Relaxed structures from a DFT study of RuCp adsorbed on Ru(0001) precovered with 3.9 O per nm²

They can include metastable forms and reference structures, such as a clean host or a free molecule. Learned potentials proposed many of the starting structures, and made any amorphous part.

A slab (C5H5O4Ru65), relaxed in rev-vdW-DF2 with the first 32 atoms held:
79
Lattice="10.8425 0 0 -5.4212 9.3898 0 0 0 25" pbc="T T F"
Ru 0 1.565 6
Ru 2.711 1.565 6
Ru 5.421 1.565 6
Ru 8.132 1.565 6
Ru -1.355 3.912 6
Ru 1.355 3.912 6
Ru 4.066 3.912 6
Ru 6.777 3.912 6
Ru -2.711 6.26 6
Ru 0 6.26 6
Ru 2.711 6.26 6
Ru 5.421 6.26 6
Ru -4.066 8.607 6
Ru -1.355 8.607 6
Ru 1.355 8.607 6
Ru 4.066 8.607 6
Ru 1.355 0.783 8.138
Ru 4.066 0.783 8.138
Ru 6.777 0.783 8.138
Ru 9.487 0.783 8.138
Ru 0 3.13 8.138
Ru 2.711 3.13 8.138
Ru 5.421 3.13 8.138
Ru 8.132 3.13 8.138
Ru -1.355 5.477 8.138
Ru 1.355 5.477 8.138
Ru 4.066 5.477 8.138
Ru 6.777 5.477 8.138
Ru -2.711 7.825 8.138
Ru 0 7.825 8.138
Ru 2.711 7.825 8.138
Ru 5.421 7.825 8.138
Ru 4.072 3.912 10.235
Ru 0 1.552 10.274
Ru 2.692 1.587 10.278
Ru 5.436 1.585 10.282
Ru 8.13 1.562 10.293
Ru -1.347 3.91 10.276
Ru 1.375 3.915 10.258
Ru 6.765 3.91 10.268
Ru -2.701 6.273 10.272
Ru -0.015 6.272 10.281
Ru 2.721 6.275 10.314
Ru 5.408 6.277 10.31
Ru -4.065 8.599 10.257
Ru -1.352 8.578 10.288
Ru 1.365 8.597 10.255
Ru 4.068 8.6 10.271
Ru 4.063 0.785 12.293
Ru 1.322 5.475 12.325
Ru 6.792 5.486 12.316
Ru 1.399 0.865 12.386
Ru 6.735 0.864 12.385
Ru 0.123 3.075 12.36
Ru 2.651 3.102 12.386
Ru 5.495 3.103 12.392
Ru 8.018 3.082 12.35
Ru 4.063 5.527 12.391
Ru -1.362 5.572 12.363
Ru -2.631 7.78 12.392
Ru -0.071 7.789 12.392
Ru 2.74 7.795 12.45
Ru 9.486 0.904 12.451
Ru 5.397 7.795 12.451
O 4.074 3.909 13.561
O -3.963 8.639 13.574
O 1.264 8.644 13.579
O 4.071 8.719 13.658
Ru -1.246 3.729 14.19
H -2.709 5.875 15.721
H 7.079 3.38 15.808
C 8.126 3.637 15.936
C -2.16 4.951 15.885
C -0.743 4.84 16.073
H -0.038 5.667 16.079
H 9.103 1.63 16.201
C 9.197 2.713 16.151
C -0.425 3.454 16.248
H 0.567 3.038 16.406

A slab (C5H5O4Ru65), relaxed in rev-vdW-DF2 with the first 32 atoms held:
79
Lattice="10.8425 0 0 -5.4212 9.3898 0 0 0 25" pbc="T T F"
Ru 0 1.565 6
Ru 2.711 1.565 6
Ru 5.421 1.565 6
Ru 8.132 1.565 6
Ru -1.355 3.912 6
Ru 1.355 3.912 6
Ru 4.066 3.912 6
Ru 6.777 3.912 6
Ru -2.711 6.26 6
Ru 0 6.26 6
Ru 2.711 6.26 6
Ru 5.421 6.26 6
Ru -4.066 8.607 6
Ru -1.355 8.607 6
Ru 1.355 8.607 6
Ru 4.066 8.607 6
Ru 1.355 0.783 8.138
Ru 4.066 0.783 8.138
Ru 6.777 0.783 8.138
Ru 9.487 0.783 8.138
Ru 0 3.13 8.138
Ru 2.711 3.13 8.138
Ru 5.421 3.13 8.138
Ru 8.132 3.13 8.138
Ru -1.355 5.477 8.138
Ru 1.355 5.477 8.138
Ru 4.066 5.477 8.138
Ru 6.777 5.477 8.138
Ru -2.711 7.825 8.138
Ru 0 7.825 8.138
Ru 2.711 7.825 8.138
Ru 5.421 7.825 8.138
Ru 2.717 1.567 10.241
Ru 8.139 1.561 10.238
Ru 6.79 3.893 10.234
Ru -0.003 1.543 10.289
Ru 5.416 1.545 10.306
Ru -1.383 3.919 10.275
Ru 1.38 3.927 10.297
Ru 4.047 3.937 10.307
Ru 0.01 6.248 10.258
Ru 2.711 6.243 10.254
Ru 5.418 6.246 10.292
Ru -2.698 6.253 10.251
Ru -4.062 8.625 10.277
Ru -1.356 8.617 10.301
Ru 1.34 8.619 10.309
Ru 4.05 8.626 10.27
Ru 0.007 3.153 12.299
Ru 5.423 3.192 12.319
Ru 6.869 5.407 12.339
Ru -2.789 7.776 12.348
Ru 5.435 7.947 12.344
Ru 4.138 0.741 12.407
Ru 6.7 0.733 12.403
Ru 9.557 0.728 12.391
Ru 1.281 0.771 12.389
Ru 2.709 3.166 12.388
Ru 8.143 3.201 12.387
Ru -1.418 5.426 12.38
Ru 1.385 5.421 12.444
Ru 2.719 7.84 12.367
Ru -0.038 7.915 12.401
Ru 4.07 5.443 12.458
O 8.133 1.552 13.541
O 2.716 1.548 13.567
O -0.089 6.3 13.567
O 2.726 6.328 13.657
Ru 6.032 6.414 14.269
H 4.556 8.704 15.571
C 5.144 7.826 15.826
H -3.593 8.613 15.825
H 3.594 6.213 15.953
C 4.636 6.509 16.035
C -4.275 7.775 15.952
C 5.742 5.645 16.332
C 6.94 6.425 16.278
H -2.889 6.063 16.434
H 5.68 4.578 16.527

A slab (C5H5O4Ru65), relaxed in rev-vdW-DF2 with the first 32 atoms held:
79
Lattice="10.8425 0 0 -5.4212 9.3898 0 0 0 25" pbc="T T F"
Ru 0 1.565 6
Ru 2.711 1.565 6
Ru 5.421 1.565 6
Ru 8.132 1.565 6
Ru -1.355 3.912 6
Ru 1.355 3.912 6
Ru 4.066 3.912 6
Ru 6.777 3.912 6
Ru -2.711 6.26 6
Ru 0 6.26 6
Ru 2.711 6.26 6
Ru 5.421 6.26 6
Ru -4.066 8.607 6
Ru -1.355 8.607 6
Ru 1.355 8.607 6
Ru 4.066 8.607 6
Ru 1.355 0.783 8.138
Ru 4.066 0.783 8.138
Ru 6.777 0.783 8.138
Ru 9.487 0.783 8.138
Ru 0 3.13 8.138
Ru 2.711 3.13 8.138
Ru 5.421 3.13 8.138
Ru 8.132 3.13 8.138
Ru -1.355 5.477 8.138
Ru 1.355 5.477 8.138
Ru 4.066 5.477 8.138
Ru 6.777 5.477 8.138
Ru -2.711 7.825 8.138
Ru 0 7.825 8.138
Ru 2.711 7.825 8.138
Ru 5.421 7.825 8.138
Ru 4.072 3.911 10.239
Ru 0.01 1.552 10.279
Ru 2.695 1.582 10.283
Ru 5.44 1.579 10.285
Ru 8.125 1.558 10.276
Ru -1.349 3.906 10.277
Ru 1.365 3.9 10.287
Ru 6.777 3.9 10.285
Ru -2.708 6.265 10.252
Ru 0.001 6.269 10.251
Ru 2.724 6.268 10.316
Ru 5.411 6.27 10.316
Ru -4.064 8.598 10.253
Ru -1.35 8.576 10.283
Ru 1.366 8.597 10.251
Ru 4.069 8.584 10.277
Ru 4.067 0.78 12.294
Ru 1.31 5.469 12.329
Ru 6.822 5.467 12.33
Ru 9.486 0.836 12.393
Ru 1.389 0.867 12.388
Ru 6.743 0.868 12.387
Ru 0.097 3.058 12.359
Ru 2.643 3.099 12.392
Ru 5.495 3.095 12.392
Ru 8.046 3.062 12.362
Ru 4.065 5.518 12.393
Ru -1.355 5.588 12.368
Ru -2.631 7.789 12.383
Ru -0.073 7.795 12.383
Ru 2.739 7.778 12.453
Ru 5.399 7.782 12.454
O 4.073 3.895 13.562
O -3.967 8.64 13.57
O 1.272 8.643 13.571
O 4.071 8.708 13.668
Ru -1.346 4.062 14.196
H 0.034 1.82 15.677
H 8.176 1.793 15.694
C -0.611 2.676 15.862
C 8.806 2.661 15.871
C -0.179 4.018 16.115
C 8.351 3.994 16.127
H 7.313 4.312 16.178
H 0.853 4.356 16.155
C -1.342 4.836 16.286
H -1.351 5.904 16.489

A slab (C5H5O4Ru65), relaxed in rev-vdW-DF2 with the first 32 atoms held:
79
Lattice="10.8425 0 0 -5.4212 9.3898 0 0 0 25" pbc="T T F"
Ru 0 1.565 6
Ru 2.711 1.565 6
Ru 5.421 1.565 6
Ru 8.132 1.565 6
Ru -1.355 3.912 6
Ru 1.355 3.912 6
Ru 4.066 3.912 6
Ru 6.777 3.912 6
Ru -2.711 6.26 6
Ru 0 6.26 6
Ru 2.711 6.26 6
Ru 5.421 6.26 6
Ru -4.066 8.607 6
Ru -1.355 8.607 6
Ru 1.355 8.607 6
Ru 4.066 8.607 6
Ru 1.355 0.783 8.138
Ru 4.066 0.783 8.138
Ru 6.777 0.783 8.138
Ru 9.487 0.783 8.138
Ru 0 3.13 8.138
Ru 2.711 3.13 8.138
Ru 5.421 3.13 8.138
Ru 8.132 3.13 8.138
Ru -1.355 5.477 8.138
Ru 1.355 5.477 8.138
Ru 4.066 5.477 8.138
Ru 6.777 5.477 8.138
Ru -2.711 7.825 8.138
Ru 0 7.825 8.138
Ru 2.711 7.825 8.138
Ru 5.421 7.825 8.138
Ru 4.074 3.909 10.228
Ru -1.343 8.596 10.242
Ru -0.02 1.562 10.257
Ru 2.717 1.583 10.272
Ru 5.416 1.581 10.299
Ru 8.151 1.56 10.296
Ru -1.348 3.91 10.273
Ru 1.375 3.92 10.256
Ru 6.764 3.911 10.27
Ru -2.708 6.271 10.265
Ru -0.007 6.279 10.293
Ru 2.72 6.275 10.316
Ru 5.413 6.268 10.295
Ru -4.065 8.59 10.293
Ru 1.359 8.586 10.265
Ru 4.064 8.607 10.261
Ru 1.369 0.842 12.307
Ru -1.358 5.525 12.346
Ru 1.318 5.482 12.333
Ru 6.804 5.529 12.325
Ru 4.029 0.797 12.363
Ru 6.768 0.857 12.392
Ru 9.521 0.904 12.435
Ru 0.13 3.088 12.359
Ru 2.663 3.092 12.379
Ru 5.488 3.084 12.398
Ru 8.017 3.085 12.358
Ru 4.058 5.512 12.384
Ru -2.785 7.775 12.393
Ru 0.011 7.781 12.449
Ru 2.713 7.788 12.446
Ru 5.497 7.786 12.398
O 4.077 3.902 13.562
O -1.452 8.614 13.597
O 4.175 8.645 13.578
O 1.364 8.702 13.64
Ru -1.254 3.715 14.191
H -2.034 6.207 15.666
H 7.059 4.139 15.777
C 8.134 4.077 15.92
C -1.785 5.165 15.851
C 8.882 2.882 16.148
C -0.467 4.647 16.083
H 0.451 5.23 16.09
H 8.472 1.877 16.212
C -0.572 3.235 16.261
H 0.25 2.547 16.438

A slab (C5H5O4Ru65), relaxed in rev-vdW-DF2 with the first 32 atoms held:
79
Lattice="10.8425 0 0 -5.4212 9.3898 0 0 0 25" pbc="T T F"
Ru 0 1.565 6
Ru 2.711 1.565 6
Ru 5.421 1.565 6
Ru 8.132 1.565 6
Ru -1.355 3.912 6
Ru 1.355 3.912 6
Ru 4.066 3.912 6
Ru 6.777 3.912 6
Ru -2.711 6.26 6
Ru 0 6.26 6
Ru 2.711 6.26 6
Ru 5.421 6.26 6
Ru -4.066 8.607 6
Ru -1.355 8.607 6
Ru 1.355 8.607 6
Ru 4.066 8.607 6
Ru 1.355 0.783 8.138
Ru 4.066 0.783 8.138
Ru 6.777 0.783 8.138
Ru 9.487 0.783 8.138
Ru 0 3.13 8.138
Ru 2.711 3.13 8.138
Ru 5.421 3.13 8.138
Ru 8.132 3.13 8.138
Ru -1.355 5.477 8.138
Ru 1.355 5.477 8.138
Ru 4.066 5.477 8.138
Ru 6.777 5.477 8.138
Ru -2.711 7.825 8.138
Ru 0 7.825 8.138
Ru 2.711 7.825 8.138
Ru 5.421 7.825 8.138
Ru 5.442 1.586 10.245
Ru 1.365 3.911 10.242
Ru 6.78 3.915 10.247
Ru 1.368 8.596 10.238
Ru -0.011 1.582 10.273
Ru 2.702 1.587 10.253
Ru 8.141 1.57 10.31
Ru -1.358 3.9 10.3
Ru 4.06 3.882 10.311
Ru -2.727 6.262 10.273
Ru 0.024 6.268 10.291
Ru 2.694 6.279 10.3
Ru 5.452 6.261 10.294
Ru -4.064 8.586 10.274
Ru -1.347 8.582 10.257
Ru 4.068 8.592 10.25
Ru 1.352 0.732 12.315
Ru 4.08 0.798 12.286
Ru -1.344 5.542 12.316
Ru 4.055 5.486 12.314
Ru 6.744 0.788 12.374
Ru 9.526 0.871 12.39
Ru -0.088 3.108 12.397
Ru 5.364 3.082 12.402
Ru 8.208 3.069 12.404
Ru 1.361 5.503 12.378
Ru 6.776 5.573 12.398
Ru -2.706 7.85 12.385
Ru -0.048 7.778 12.408
Ru 2.706 7.769 12.445
Ru 5.489 7.78 12.389
Ru 2.779 3.086 12.457
O 6.799 3.918 13.535
O 1.315 3.927 13.576
O 1.292 8.621 13.611
O 4.17 8.659 13.587
Ru 2.978 0.857 14.337
H 0.185 0.481 15.367
C 1.203 0.653 15.709
H 1.37 2.894 15.731
C 1.826 1.924 15.914
H -3.412 7.955 15.916
C -3.253 9.027 16.004
C 3.385 0.28 16.412
C 3.173 1.696 16.357
H 3.909 2.464 16.583
H -1.108 9.169 16.675
